Relaxed structures from a DFT study of randomly placed Si atoms on W sites in W2N (I41/amd); 3.1 per 100 lattice sites, or 5% of the W sites

They can include metastable forms, forms that only their symmetry keeps from distorting, and reference structures, such as a clean host or a free molecule. Many lattices were held, and may come from another functional. Learned potentials proposed many of the starting structures, and made any amorphous part.

A periodic cell (64 N, 6 Si and 122 W atoms), relaxed in PBEsol with the lattice free:
192
Lattice="-6.3535 -10.6473 -3.9816 10.5593 -6.3899 -3.9291 2.1477 -6.3753 11.8609" pbc="T T T"
W 2.09 -14.896 -6.106
W 4.213 -17.043 -5.904
N 4.2 -14.904 -5.907
W 4.207 -12.788 -5.78
W -2.147 -12.752 -4.125
N 2.081 -14.975 -4.013
W 2.101 -12.82 -4.042
W 6.296 -12.76 -4.035
N -2.175 -10.639 -3.976
W 6.293 -8.51 -4.01
N 6.263 -14.962 -3.94
N 6.299 -10.651 -3.926
W -0.027 -14.956 -3.803
W 4.198 -14.852 -3.807
N 2.036 -10.757 -3.841
W 4.17 -10.758 -3.835
W -0.124 -10.745 -3.771
W 8.44 -10.653 -3.836
W -4.21 -10.643 -3.767
N 2.021 -8.518 -2.608
W 4.261 -17.033 -2.081
N 6.379 -17.025 -2.148
N -2.161 -12.964 -2.094
W -4.222 -12.865 -2.138
W -0.052 -12.836 -2.053
W 4.183 -12.839 -2.109
W 8.427 -12.793 -2.095
W -0.038 -8.458 -2.054
W 4.097 -8.527 -2.08
W 8.425 -8.528 -2.052
W -4.236 -8.424 -2.122
N -2.14 -8.315 -2.134
W 4.182 -4.181 -2.1
N 2.123 -17.022 -2.037
N 2.085 -12.658 -1.95
N 2.084 -4.353 -1.966
W 2.089 -14.909 -1.902
N 6.315 -12.793 -1.931
N 6.268 -8.533 -1.926
W 6.365 -6.416 -1.872
W -2.154 -6.298 -1.889
N 6.323 -4.258 -1.917
W 6.358 -14.91 -1.825
W 6.373 -10.645 -1.838
W 2.077 -10.488 -1.793
W 2.078 -6.548 -1.8
Si -1.594 -10.662 -1.258
W -3.973 -10.633 -0.396
W 8.413 -6.402 -0.171
W 4.246 -19.037 -0.096
W -0.018 -14.984 -0.118
W 4.21 -15.029 -0.1
W 4.359 -10.704 -0.081
W 8.508 -10.663 -0.083
Si 0.345 -10.16 -0.053
W 4.328 -6.368 -0.132
W -0.12 -6.341 -0.118
W -0.019 -2.101 -0.062
W 2.271 -17.05 0.046
W 6.23 -17.043 -0.009
W -2.077 -12.882 0.01
N 0.038 -12.925 0.039
N 4.247 -12.854 -0.024
N 8.467 -12.802 0.003
N -4.195 -12.674 -0.038
N 4.337 -8.533 0.04
N 8.529 -8.53 0.042
W -2.186 -8.372 -0.04
N -0.003 -4.224 -0.019
N 4.217 -4.248 -0.014
W 2.118 -12.862 0.128
Si 2.435 -8.469 0.131
N -0.119 -8.404 0.088
W 2.111 -4.318 0.117
W 6.35 -12.724 0.161
W 10.607 -8.55 0.197
W 6.398 -8.534 0.16
N 4.262 -17.035 0.745
W 2.121 -10.651 1.678
W -2.047 -10.611 1.697
W -2.104 -14.891 1.813
W 2.118 -6.454 1.767
W 2.116 -19.264 1.873
N 4.216 -19.267 1.945
W 6.338 -19.279 1.869
W 2.12 -14.826 1.899
W 6.378 -10.627 1.874
W 10.614 -10.569 1.889
W 6.357 -6.429 1.89
N 0.005 -14.896 1.985
N 8.518 -14.9 1.983
N 4.247 -14.833 1.958
W 6.36 -14.801 1.975
N 0.018 -10.651 1.957
N 4.235 -10.632 2.03
N 8.491 -10.634 2.015
N 4.223 -6.477 1.976
N -0.004 -6.396 1.987
N -0.013 -2.132 2.038
W 0.015 -17.029 2.096
W -4.217 -12.758 2.062
W 0.039 -12.77 2.098
W 4.229 -12.751 2.081
W 8.417 -12.789 2.101
W 8.465 -8.515 2.147
W 0.049 -4.252 2.083
W 4.247 -4.34 2.089
W -0.024 -8.498 2.192
W 4.264 -8.544 2.212
Si 4.246 -16.966 2.516
Si 2.1 -8.656 3.405
W 6.322 -21.317 3.844
W 2.144 -17.041 3.794
W 6.35 -17.031 3.78
W -2.062 -12.726 3.819
W 2.139 -12.748 3.804
N -2.159 -10.629 3.815
W -2.092 -8.548 3.809
W 2.157 -4.245 3.831
N -2.119 -14.852 3.901
W 6.311 -12.763 3.855
W 10.573 -12.771 3.852
N 2.126 -10.661 3.856
W 6.356 -8.529 3.853
N 2.141 -6.294 3.89
N 2.13 -19.164 3.969
W 4.249 -19.128 4.05
N 6.361 -19.149 3.983
W -4.237 -14.963 4.045
N 2.115 -14.914 4.027
W -0.015 -10.714 4.047
N 6.348 -10.67 3.976
N 10.577 -10.595 3.989
N 6.427 -6.466 3.978
W 0.015 -14.874 4.084
W 4.233 -14.861 4.085
N 6.335 -14.91 4.104
W 8.42 -14.902 4.072
W 4.253 -10.759 4.136
W 8.48 -10.68 4.109
W 0.011 -6.274 4.094
W 4.263 -6.317 4.071
N 2.12 -8.497 5.16
W 0.005 -17.047 5.789
W 8.448 -17.016 5.845
W 0.022 -12.797 5.783
W 8.454 -12.768 5.79
W 4.228 -17.053 5.875
N 2.111 -17.015 5.925
N 6.348 -17.011 5.896
N -2.119 -12.772 5.912
W 4.212 -12.828 5.908
N 2.111 -12.735 5.912
W 0.144 -8.493 5.863
W 4.099 -8.502 5.852
N 2.152 -4.267 5.937
N -2.138 -17.053 5.962
W -2.131 -14.9 6.004
N 6.355 -12.777 5.954
N 10.576 -12.811 5.971
W -2.136 -10.616 5.961
W 2.116 -10.519 5.957
N 6.304 -8.493 5.956
W 2.137 -6.477 5.956
W 2.114 -19.164 6.061
W 2.135 -14.896 6.144
W 10.575 -10.68 6.094
W 6.376 -10.606 6.074
W 6.284 -14.892 6.214
W 10.544 -14.888 6.151
Si 4.194 -14.975 7.485
W -0.031 -14.915 7.716
W -0.025 -10.624 7.718
W 8.429 -10.66 7.839
W 4.217 -10.578 7.788
W 4.263 -6.361 7.812
N 0.006 -12.753 7.871
N 8.457 -12.776 7.882
W 2.12 -8.477 7.948
N 4.255 -8.44 7.921
W -2.105 -12.688 8.003
W 2.114 -12.609 8.012
N 4.217 -12.625 8.022
N -0.004 -8.507 7.96
W 6.371 -8.499 8.048
W 10.589 -12.779 8.074
W 6.322 -12.652 8.053
W 2.13 -10.575 9.739
W 2.126 -6.369 9.685
N 0.012 -10.55 9.838
W 4.253 -8.509 10.031
N 2.148 -6.367 11.766

A periodic cell (64 N, 6 Si and 122 W atoms), relaxed in PBEsol with the lattice free:
192
Lattice="-8.4695 -4.2393 7.9528 -8.4813 4.2449 -7.9639 -0.0003 -12.6651 -7.9246" pbc="T T T"
N -8.497 -8.392 -15.839
N -8.483 -6.324 -13.946
W -8.526 -8.434 -13.735
W -6.337 -8.47 -12.057
W -10.599 -8.432 -11.971
W -12.709 -10.505 -11.758
W -8.493 -10.531 -11.776
W -4.237 -10.531 -11.81
W -8.523 -6.245 -11.831
N -10.594 -6.284 -11.685
W -4.25 -8.482 -10.088
W -12.695 -8.426 -10.08
W -8.472 -4.117 -10.065
W -8.494 -8.384 -10.044
N -6.355 -8.414 -9.965
N -10.582 -4.095 -10.023
N -6.33 -4.118 -9.999
W -8.532 0.055 -10.003
W -6.349 -10.576 -9.925
N -10.604 -8.222 -9.867
W -6.301 -6.3 -9.866
W -10.602 -10.489 -9.848
W -10.437 -6.143 -9.479
Si -8.238 -6.27 -8.379
W -4.291 -10.586 -8.095
W -12.692 -10.503 -8.058
W -8.48 -10.542 -8.119
W -4.206 -6.358 -8.084
W -12.881 -6.25 -8.095
W -8.495 2.161 -8.082
N -4.24 -8.485 -7.987
N -12.697 -8.355 -7.987
W -8.242 -1.981 -8.042
N -8.469 -12.667 -7.883
N -12.713 -12.607 -7.927
N -8.485 -8.465 -7.919
W -6.375 -8.546 -7.861
N -8.463 -4.056 -7.942
W -6.345 -4.087 -7.891
N -8.65 0.071 -7.912
W -10.592 -12.694 -7.808
W -6.356 -12.68 -7.752
W -2.114 -12.694 -7.76
W -10.581 -8.536 -7.794
W -14.829 -8.397 -7.843
W -2.134 -8.421 -7.77
Si -10.362 -4.332 -7.541
Si -6.216 -0.242 -7.521
Si -10.477 0.004 -7.515
W -6.421 -6.341 -6.287
W -10.614 -2.195 -6.29
W -6.343 1.925 -6.288
W -2.157 -6.302 -6.159
W -10.591 -10.565 -6.08
W -14.833 -10.52 -6.111
W -6.376 -10.532 -6.055
W -14.88 -6.328 -6.08
W -10.61 2.102 -6.141
N -12.719 -10.597 -5.961
N -8.488 -10.558 -6.015
N -4.249 -10.529 -5.994
N -12.735 -6.357 -6.006
W -10.58 -6.358 -6.043
N -8.478 -6.33 -5.959
N -4.299 -6.251 -5.99
W -12.686 -4.22 -5.961
N -8.447 2.116 -5.96
W -4.207 -12.673 -5.87
W -2.135 -10.633 -5.918
W -12.728 -8.451 -5.876
W -4.278 -8.4 -5.88
W -4.257 -4.1 -5.937
W -6.269 -2.176 -5.936
N -12.707 -2.118 -5.935
N -8.488 -2.118 -5.928
W -12.698 -12.701 -5.833
W -8.473 -12.677 -5.782
W -8.457 -8.412 -5.833
W -8.448 -4.216 -5.811
W -8.43 -0.008 -5.793
N -4.239 -2.124 -5.193
W -14.8 -4.221 -4.199
N -6.357 2.107 -4.151
W -6.339 -12.658 -4.087
W -14.864 -8.426 -4.135
W -6.313 -8.399 -4.096
W -2.102 -8.408 -4.136
W -10.596 -8.326 -4.087
N -6.366 -6.328 -4.146
N -2.088 -6.306 -4.064
W -10.61 -4.315 -4.087
W -6.449 -4.281 -4.05
N -10.604 -2.179 -4.135
W -10.564 -0.046 -4.082
W -10.619 -12.683 -4.028
N -14.845 -10.557 -4.015
N -10.602 -10.487 -3.986
N -6.336 -10.545 -3.967
N -14.744 -6.32 -3.973
W -12.56 -6.309 -3.96
W -1.943 -4.22 -4.012
W -6.477 0.021 -4.045
N -10.597 2.092 -4.032
W -12.701 -10.621 -3.87
W -8.497 -10.579 -3.908
W -4.171 -10.493 -3.893
W -16.904 -6.294 -3.911
W -8.637 -6.305 -3.904
W -4.232 -6.299 -3.881
N -14.749 -2.102 -3.914
N -6.405 -2.114 -3.894
W -12.698 -2.064 -3.832
W -8.494 -2.079 -3.836
Si -4.326 -2.16 -3.421
N -10.611 -6.331 -3.218
W -12.711 -8.566 -2.161
W -4.183 -8.34 -2.172
W -4.221 -0.014 -2.195
W -8.46 -12.689 -2.135
W -8.482 -8.539 -2.112
N -14.843 -4.174 -2.119
W -4.166 -4.235 -2.114
W -12.723 -4.105 -2.126
W -8.504 -4.128 -2.081
N -14.839 -0.009 -2.1
W -12.734 0.049 -2.101
W -8.487 0.017 -2.078
N -6.343 -12.669 -1.984
N -10.597 -8.561 -2.037
N -6.339 -8.445 -1.997
W -6.405 -6.333 -1.974
W -2.111 -6.206 -1.968
N -10.609 -4.115 -2.033
W -2.127 -2.216 -1.967
W -10.592 -2.054 -1.987
N -10.608 0.12 -1.983
W -10.595 -14.846 -1.911
N -10.59 -12.768 -1.917
W -10.596 -10.627 -1.887
W -6.406 -10.538 -1.882
N -6.337 -4.232 -1.946
N -2.119 -0.085 -1.933
N -6.341 -0.014 -1.927
W -6.351 -14.783 -1.812
W -14.823 -6.218 -1.85
W -14.808 -2.145 -1.785
W -6.446 -2.129 -1.807
Si -10.65 -6.341 -1.446
N -2.177 -4.222 -1.32
W -8.508 -10.588 -0.17
W -8.542 -6.338 -0.222
W -8.533 -2.1 -0.163
W -8.479 -14.793 -0.136
N -12.723 -8.481 -0.059
N -4.329 -8.416 -0.114
W -12.713 -6.339 -0.116
W -4.442 -6.342 -0.094
N -4.356 -4.235 -0.065
W -12.626 -2.074 -0.141
W -4.363 -2.125 -0.063
N -4.23 -0.024 -0.072
N -8.489 -12.686 -0.023
N -8.512 -8.45 0.003
N -12.712 -4.185 -0.031
N -8.508 -4.23 0.032
W -14.847 -0.032 0.016
W -6.395 -8.451 0.116
W -10.611 -8.448 0.074
W -10.613 -4.231 0.084
W -6.403 -4.255 0.16
W -10.615 -2.143 1.832
N -8.526 -10.552 1.936
W -10.72 -6.353 1.858
W -6.411 -6.363 1.922
N -8.574 -6.346 1.902
N -8.508 -2.13 1.937
W -6.394 -2.135 1.898
W -4.213 -4.245 2.026
N -12.741 -2.196 1.963
N -4.233 -2.121 2.047
W -8.42 -12.684 2.093
W -8.447 -8.444 2.102
W -12.674 -4.364 2.09
W -8.455 -4.247 2.118
W -6.318 -4.25 3.764
N -10.447 -6.352 3.906
W -10.473 -4.258 3.909
N -10.586 -2.124 3.92
W -8.393 -6.344 4.043
N -6.327 -2.139 4.01
W -8.451 -2.17 4.051
W -8.444 -4.227 5.879

A periodic cell (64 N, 6 Si and 122 W atoms), relaxed in PBEsol with the lattice free:
192
Lattice="-6.3383 -10.5947 -3.9621 12.6833 -4.2358 -0.016 -2.1289 -6.3529 11.9017" pbc="T T T"
N 6.334 -14.806 -3.866
W -0.004 -12.827 -2.15
W -4.235 -8.493 -2.117
W -0.015 -8.353 -2.13
W 4.216 -8.333 -2.135
N 2.095 -12.821 -1.975
N 6.343 -12.734 -1.979
N 2.099 -8.36 -2.015
W -2.109 -6.365 -1.976
W 4.22 -12.835 -1.919
N -2.109 -12.682 -1.942
W -2.176 -10.584 -1.865
W 6.3 -10.592 -1.871
N -2.121 -8.477 -1.89
W 6.335 -14.826 -1.732
Si 2.078 -10.549 -1.401
Si 4.228 -15.008 -0.537
W 8.387 -10.57 -0.209
W 4.194 -10.541 -0.152
W 0.011 -6.31 -0.157
W 8.442 -6.329 -0.196
W -0.019 -2.089 -0.194
W -0.028 -14.841 -0.082
N -4.201 -12.696 -0.059
N -0.02 -12.717 -0.061
W -0.033 -10.597 -0.118
N 8.465 -8.439 -0.053
W 4.19 -6.304 -0.094
W 4.235 -2.073 -0.09
N -4.217 -8.426 -0.011
N -0.041 -8.43 -0.028
N 4.224 -8.413 -0.028
N -0.02 -4.187 -0.046
N 4.224 -4.19 -0.031
W 6.387 -4.241 0.028
W -6.309 -12.845 0.071
W 2.128 -12.605 0.139
W 6.327 -12.6 0.15
W -4.166 -10.577 0.059
W 6.34 -8.459 0.079
W 2.104 -8.415 0.089
W 10.564 -4.257 0.124
W 2.104 -4.227 0.091
N 8.481 -4.173 0.07
W -2.116 -12.697 0.168
N 4.224 -12.565 0.211
W -2.12 -8.556 0.211
W -2.117 -4.253 0.159
N 4.233 -14.9 1.213
W 2.088 -6.357 1.794
W 10.582 -6.415 1.811
W 6.343 -6.345 1.789
W 2.11 -2.085 1.785
W 2.187 -14.916 1.874
W 6.285 -14.936 1.903
W -2.2 -14.828 1.922
Si 4.259 -13.192 1.948
N 8.444 -10.668 1.882
W 2.045 -10.508 1.879
N 4.195 -10.455 1.914
W 6.311 -10.496 1.872
N -0.005 -6.411 1.939
N 8.443 -6.404 1.895
W -2.127 -6.348 1.877
N 0.026 -2.116 1.908
W 4.193 -16.875 2.033
N 0.003 -14.781 2.013
W 0.03 -12.616 2.021
W -2.023 -10.623 1.974
W 0.038 -8.616 2.043
W 8.462 -8.515 2.048
N 4.217 -6.277 2.017
W -4.256 -12.834 2.054
W -4.248 -8.587 2.089
W 4.267 -8.413 2.076
W -0.007 -4.269 2.065
W 4.291 -4.209 2.082
W 8.462 -4.272 2.202
N -4.215 -10.714 2.32
N -4.238 -14.837 2.702
N 0.034 -10.62 2.71
W 2.4 -12.763 3.599
W 6.153 -12.767 3.661
W 2.121 -16.966 3.811
W -2.105 -8.467 3.829
W 6.364 -8.463 3.848
W 10.575 -8.527 3.794
W -1.979 -12.775 3.853
W -6.495 -12.731 3.86
N 2.242 -10.672 3.897
W 2.228 -8.481 3.865
N 10.591 -6.464 3.935
N 2.13 -6.369 3.9
N 6.333 -6.36 3.884
W 2.137 -4.23 3.902
N -2.087 -14.862 3.992
N 6.321 -14.86 3.981
N -6.433 -14.844 3.962
N 2.095 -14.828 3.996
N 6.407 -10.663 3.966
N -2.165 -10.645 4.026
W 4.283 -10.573 4.017
W 8.474 -10.608 3.982
W 8.459 -6.49 4
N -2.074 -6.4 3.98
W 4.217 -14.946 4.064
W 0.002 -14.84 4.109
W 0.005 -6.402 4.053
W 4.224 -6.348 4.119
Si -4.09 -10.671 4.198
Si -4.205 -14.834 4.469
Si -0.136 -10.626 4.475
W 8.428 -12.829 5.591
W -4.22 -12.705 5.66
N 2.143 -12.714 5.749
W -4.243 -16.921 5.782
W 4.21 -16.949 5.836
W 0.058 -12.728 5.821
W 4.237 -12.714 5.808
N 6.361 -12.71 5.811
W 0.014 -8.518 5.75
W 4.244 -8.53 5.807
W 8.479 -8.527 5.794
N -2.132 -16.932 5.893
W -0.009 -16.928 5.887
N 2.118 -16.911 5.942
N 10.609 -8.45 5.901
W 0.084 -4.295 5.855
W 2.085 -19.04 6.044
N -6.312 -12.674 5.973
N -2.117 -12.702 5.965
W 2.101 -10.56 5.964
N -2.141 -8.468 5.95
N 6.364 -8.469 5.95
N 2.116 -8.41 5.959
W 6.404 -6.318 5.989
W 2.095 -6.229 5.982
W -6.394 -14.792 6.082
W -2.114 -14.814 6.113
W 2.085 -14.82 6.11
W 6.316 -14.822 6.089
W 6.322 -10.582 6.053
W -2.145 -6.354 6.07
W -2.149 -10.579 6.175
N 8.436 -12.709 7.725
W 4.181 -10.587 7.724
W 4.336 -6.353 7.742
W 4.224 -19.031 7.813
W 4.248 -14.818 7.787
N -4.271 -12.688 7.799
W 0.023 -10.584 7.804
W 8.46 -10.632 7.81
W -0.12 -6.365 7.804
W -0.002 -18.942 7.881
N -4.196 -16.91 7.9
N 4.131 -16.927 7.931
W -0.025 -14.94 7.853
W -4.253 -14.798 7.886
N -0.037 -12.76 7.933
N 4.191 -12.686 7.925
W 2.076 -12.627 7.914
W -4.267 -10.58 7.861
N -0.02 -8.475 7.873
N 4.192 -8.462 7.921
N 8.389 -8.482 7.896
W 1.949 -16.956 8.034
W -6.388 -16.932 8.019
W -2.008 -16.944 7.985
W 6.296 -12.678 7.969
W 10.518 -8.435 8.024
W 6.294 -16.937 8.052
W -2.118 -12.69 8.056
W 2.101 -8.456 8.056
W -2.137 -8.386 8.06
W 6.311 -8.405 8.056
N -0.036 -16.946 8.726
W 6.304 -14.786 9.751
W -2.136 -10.565 9.753
N 4.2 -10.574 9.816
W 2.108 -10.512 9.767
W 6.308 -10.525 9.842
N 4.187 -14.827 9.879
W 8.394 -12.679 9.871
N -0.015 -10.516 9.897
N 8.424 -10.545 9.91
W -2.14 -6.285 9.87
N -0.02 -6.295 9.889
W 4.17 -12.701 10.017
W -0.031 -12.649 10.035
N -4.26 -10.571 9.973
W -0.002 -8.431 9.991
W 4.225 -8.438 10.043
